Relaxed structures: F-43m GaP(100) on P-43m Cu3NbS4(100)

4 cells of GaP(100) on 2 of Cu3NbS4(100), with [01-1] along [011]; the film is strained by +0.2% and +0.2% in the plane and −0.2% along its normal. The learned potential PET-MAD placed the film on the substrate, for up to three pairs of terminations. DFT then relaxed up to 6 Å on each side of the interface, with the rest of the substrate held and the rest of the film rigid, and the same atoms of each slab alone.

The interface (24 Cu, 28 Ga, 8 Nb, 28 P and 32 S atoms), relaxed in r2SCAN+rVV10:
120
Lattice="5.4478 5.4478 0 -5.4478 5.4478 0 0 0 53.76" pbc="T T F"
Cu 2.723 2.729 7.324
S 1.376 1.378 8.484
S -1.334 4.114 8.487
S 1.337 6.786 8.485
S -1.372 9.522 8.483
Nb -2.721 2.725 9.668
Cu 0 2.785 9.816
Cu -2.665 5.447 9.814
Cu 2.659 5.452 9.816
Cu 0.005 8.108 9.818
Nb 2.727 2.726 9.852
S 4.041 6.854 11.068
S 1.407 9.488 11.068
S 1.392 4.055 11.172
S -1.394 6.839 11.174
Cu -2.723 2.725 12.465
Cu 2.723 2.725 12.538
S 1.389 1.389 13.89
S -1.389 4.059 13.89
S 4.058 4.059 13.89
S 1.389 6.837 13.89
Nb -2.724 2.724 15.225
Cu 0 2.724 15.225
Nb 2.724 2.724 15.225
Cu -2.724 5.448 15.225
Cu 2.724 5.448 15.225
Cu 0 8.172 15.225
S -1.389 1.389 16.559
S -4.059 4.059 16.559
S 1.389 4.059 16.559
S -1.389 6.837 16.559
Cu -2.724 2.724 17.948
Cu 2.724 2.724 17.948
S 1.389 1.389 19.338
S -1.389 4.059 19.338
S 4.058 4.059 19.338
S 1.389 6.837 19.338
Nb -2.724 2.724 20.672
Cu 0 2.724 20.672
Nb 2.724 2.724 20.672
Cu -2.724 5.448 20.672
Cu 2.724 5.448 20.672
Cu 0 8.172 20.672
S -1.389 1.389 22.007
S -4.059 4.059 22.007
S 1.389 4.059 22.007
S -1.389 6.837 22.007
Cu -2.723 2.725 23.337
Cu 2.724 2.725 23.449
S -1.388 4.062 24.658
S 1.387 6.839 24.658
S 1.429 1.433 24.828
S 4.017 4.022 24.827
Nb -2.725 2.727 26.003
Cu -0.006 2.784 26.008
Cu -2.668 5.446 26.007
Cu 2.667 5.457 26.007
Cu 0.005 8.12 26.007
Nb 2.723 2.728 26.277
S -1.388 1.391 27.319
S -4.061 4.064 27.318
S 1.243 4.208 27.29
S -1.244 6.696 27.289
Cu -2.725 2.728 28.753
Ga -0.001 5.452 29.089
Ga -0.002 0.006 29.507
P 1.549 1.555 29.882
P 3.896 3.903 29.883
P -1.444 4.011 30.04
P 1.441 6.896 30.04
Ga 0.05 2.712 31.357
Ga 2.739 5.402 31.358
Ga -2.742 5.505 31.358
Ga -0.053 8.194 31.357
P -1.357 1.361 32.708
P -4.094 4.098 32.708
P 1.367 4.085 32.744
P -1.37 6.822 32.744
Ga -0.002 0.006 34.081
Ga -2.725 2.73 34.067
Ga 2.722 2.73 34.099
Ga -0.001 5.454 34.086
P 1.36 1.368 35.446
P -1.364 4.092 35.446
P 4.084 4.092 35.446
P 1.36 6.816 35.446
Ga -0.002 2.73 36.802
Ga -2.726 5.454 36.802
Ga 2.722 5.454 36.802
Ga -0.002 8.178 36.802
P -1.364 1.368 38.158
P -4.088 4.092 38.158
P 1.36 4.092 38.158
P -1.364 6.816 38.158
Ga -0.002 0.006 39.514
Ga -2.726 2.73 39.514
Ga 2.722 2.73 39.514
Ga -0.002 5.454 39.514
P 1.36 1.368 40.87
P -1.364 4.092 40.87
P 4.084 4.092 40.87
P 1.36 6.816 40.87
Ga 0.001 2.731 42.228
Ga -2.721 5.457 42.22
Ga 2.726 5.457 42.22
Ga 0.001 8.179 42.228
P -1.366 1.37 43.571
P -4.085 4.1 43.571
P 1.363 4.1 43.571
P -1.366 6.818 43.571
Ga 0 0.014 44.956
Ga -2.725 2.734 44.952
Ga 2.723 2.734 44.952
Ga 0 5.462 44.956
P 1.189 1.55 46.399
P -1.187 3.921 46.396
P 1.189 6.998 46.399
P -1.187 9.368 46.396
Ga -2.728 5.453 46.525
Ga 2.719 5.453 46.525

The strained slab of F-43m GaP(100) alone (28 Ga and 28 P atoms), relaxed in r2SCAN+rVV10:
56
Lattice="5.4478 5.4478 0 -5.4478 5.4478 0 0 0 30.24" pbc="T T F"
Ga -0.003 0.01 6.673
Ga -0.003 5.458 6.674
P 1.544 1.556 6.862
P -1.549 3.912 6.862
P 3.899 3.911 6.862
P 1.544 7.004 6.862
Ga -0.003 2.733 8.313
Ga -2.727 5.457 8.313
Ga 2.721 5.457 8.313
Ga -0.003 8.181 8.313
P -1.365 1.371 9.693
P -4.089 4.096 9.693
P 1.359 4.095 9.693
P -1.365 6.819 9.693
Ga -0.004 0.008 11.051
Ga -2.728 2.732 11.05
Ga 2.72 2.732 11.05
Ga -0.004 5.456 11.051
P 1.358 1.37 12.41
P -1.366 4.094 12.41
P 4.082 4.094 12.41
P 1.358 6.818 12.41
Ga -0.004 2.732 13.766
Ga -2.728 5.456 13.766
Ga 2.72 5.456 13.766
Ga -0.004 8.18 13.766
P -1.366 1.37 15.122
P -4.09 4.094 15.122
P 1.358 4.094 15.122
P -1.366 6.818 15.122
Ga -0.004 0.008 16.478
Ga -2.728 2.732 16.478
Ga 2.72 2.732 16.478
Ga -0.004 5.456 16.478
P 1.358 1.37 17.834
P -1.366 4.094 17.834
P 4.082 4.094 17.834
P 1.358 6.818 17.834
Ga -0.001 2.733 19.192
Ga -2.724 5.459 19.184
Ga 2.724 5.459 19.184
Ga -0.001 8.181 19.192
P -1.368 1.372 20.535
P -4.087 4.102 20.535
P 1.361 4.102 20.535
P -1.368 6.82 20.535
Ga -0.002 0.016 21.92
Ga -2.727 2.736 21.916
Ga 2.721 2.736 21.916
Ga -0.002 5.464 21.92
P 1.186 1.552 23.363
P -1.189 3.922 23.36
P 1.186 6.999 23.363
P -1.189 9.37 23.36
Ga -2.731 5.455 23.489
Ga 2.717 5.455 23.489

The interface (24 Cu, 28 Ga, 8 Nb, 28 P and 32 S atoms), relaxed in r2SCAN+rVV10:
120
Lattice="5.4478 5.4478 0 -5.4478 5.4478 0 0 0 56" pbc="T T F"
Cu 2.723 2.729 6.937
S 1.376 1.378 8.097
S -1.334 4.114 8.101
S 1.337 6.786 8.099
S -1.372 9.522 8.096
Nb -2.721 2.725 9.281
Cu 0 2.785 9.429
Cu -2.665 5.447 9.427
Cu 2.659 5.452 9.429
Cu 0.005 8.108 9.431
Nb 2.727 2.726 9.465
S 4.041 6.854 10.681
S 1.407 9.488 10.682
S 1.392 4.055 10.785
S -1.394 6.839 10.787
Cu -2.723 2.725 12.078
Cu 2.723 2.725 12.151
S 1.389 1.389 13.503
S -1.389 4.059 13.503
S 4.058 4.059 13.503
S 1.389 6.837 13.503
Nb -2.724 2.724 14.838
Cu 0 2.724 14.838
Nb 2.724 2.724 14.838
Cu -2.724 5.448 14.838
Cu 2.724 5.448 14.838
Cu 0 8.172 14.838
S -1.389 1.389 16.172
S -4.059 4.059 16.172
S 1.389 4.059 16.172
S -1.389 6.837 16.172
Cu -2.724 2.724 17.562
Cu 2.724 2.724 17.562
S 1.389 1.389 18.951
S -1.389 4.059 18.951
S 4.058 4.059 18.951
S 1.389 6.837 18.951
Nb -2.724 2.724 20.285
Cu 0 2.724 20.285
Nb 2.724 2.724 20.285
Cu -2.724 5.448 20.285
Cu 2.724 5.448 20.285
Cu 0 8.172 20.285
S -1.389 1.389 21.62
S -4.059 4.059 21.62
S 1.389 4.059 21.62
S -1.389 6.837 21.62
Cu -2.707 2.741 22.978
Cu 2.704 2.705 23.052
S 1.389 6.84 24.311
S 4.021 4.025 24.43
S -1.379 4.071 24.358
S 1.385 1.389 24.454
Cu -0.011 2.768 25.716
Cu -2.683 5.44 25.714
Cu 2.633 5.434 25.671
Cu -0.017 8.085 25.67
Nb 2.719 8.171 25.659
Nb 2.71 2.714 25.843
S 1.322 4.104 27.032
S -1.347 6.773 27.03
S 3.994 6.807 27.028
S 1.355 9.447 27.027
Cu 2.265 7.717 28.257
P 0.901 0.917 29.603
P 1.031 6.5 29.588
Ga 0.328 2.399 31.16
Ga -3.064 5.796 31.16
Ga 2.417 5.783 31.218
Ga 0.316 7.887 31.217
P -1.387 1.417 32.477
P -4.048 4.081 32.477
P 1.378 4.056 32.464
P -1.408 6.846 32.465
Ga -0.055 5.411 33.806
Ga 5.409 5.427 33.805
Ga 2.706 2.725 33.886
Ga 2.696 8.163 33.891
P 1.322 1.341 35.201
P -1.386 4.08 35.217
P 4.072 4.091 35.213
P 1.311 6.777 35.199
Ga -0.029 2.714 36.569
Ga -2.752 5.438 36.569
Ga 2.695 5.438 36.569
Ga -0.028 8.162 36.569
P 1.333 4.076 37.925
P -1.39 6.8 37.925
P 4.057 6.8 37.925
P 1.333 9.524 37.925
Ga 2.695 2.714 39.28
Ga -0.029 5.438 39.28
Ga 5.419 5.438 39.28
Ga 2.695 8.162 39.28
P 1.333 1.352 40.636
P -1.391 4.076 40.636
P 4.057 4.076 40.636
P 1.333 6.8 40.636
Ga -0.029 2.714 41.992
Ga -2.752 5.438 41.992
Ga 2.695 5.438 41.992
Ga -0.028 8.162 41.992
P 1.332 4.076 43.325
P 1.332 9.524 43.325
P -1.393 6.802 43.355
P 4.055 6.802 43.355
Ga 2.676 2.736 44.698
Ga -0.01 5.421 44.691
Ga 2.676 8.184 44.698
Ga -0.01 10.868 44.691
P 1.333 1.349 46.069
P -1.389 4.08 46.07
P 4.059 4.08 46.07
P 1.333 6.796 46.069
Ga -0.355 2.385 47.344
Ga -0.355 7.833 47.344
Ga -2.419 5.77 47.352
Ga 3.029 5.77 47.352
P -1.424 6.845 49.038
P 4.024 6.845 49.038

The strained slab of F-43m GaP(100) alone (28 Ga and 28 P atoms), relaxed in r2SCAN+rVV10:
56
Lattice="5.4478 5.4478 0 -5.4478 5.4478 0 0 0 33.6" pbc="T T F"
P 1.29 1.315 7.021
P 1.29 6.763 7.021
Ga 0.282 2.342 8.708
Ga -3.129 5.753 8.707
Ga 2.318 5.753 8.707
Ga 0.282 7.79 8.708
P 1.301 4.047 9.993
P -1.425 6.773 9.993
P 4.023 6.773 9.993
P 1.301 9.495 9.993
Ga 2.672 2.696 11.371
Ga -0.077 5.395 11.369
Ga 5.371 5.395 11.369
Ga 2.672 8.144 11.371
P 1.297 1.321 12.724
P -1.426 4.046 12.736
P 4.022 4.046 12.736
P 1.297 6.769 12.724
Ga -0.066 2.682 14.088
Ga -2.79 5.406 14.088
Ga 2.658 5.406 14.088
Ga -0.066 8.13 14.088
P 1.296 4.044 15.444
P -1.428 6.768 15.444
P 4.02 6.768 15.444
P 1.296 9.492 15.444
Ga 2.658 2.682 16.8
Ga -0.066 5.406 16.8
Ga 5.382 5.406 16.8
Ga 2.658 8.13 16.8
P 1.296 1.32 18.156
P -1.428 4.044 18.156
P 4.02 4.044 18.156
P 1.296 6.768 18.156
Ga -0.066 2.682 19.511
Ga -2.79 5.406 19.511
Ga 2.658 5.406 19.511
Ga -0.066 8.13 19.511
P 1.295 4.044 20.844
P 1.295 9.492 20.844
P -1.43 6.77 20.875
P 4.017 6.77 20.875
Ga 2.639 2.704 22.217
Ga -0.048 5.389 22.21
Ga 2.639 8.152 22.217
Ga -0.048 10.836 22.21
P 1.296 1.317 23.589
P -1.426 4.048 23.589
P 4.021 4.048 23.589
P 1.296 6.764 23.589
Ga -0.392 2.353 24.863
Ga -2.456 5.738 24.871
Ga 2.991 5.738 24.871
Ga -0.392 7.801 24.863
P -1.461 6.813 26.558
P 3.986 6.813 26.558
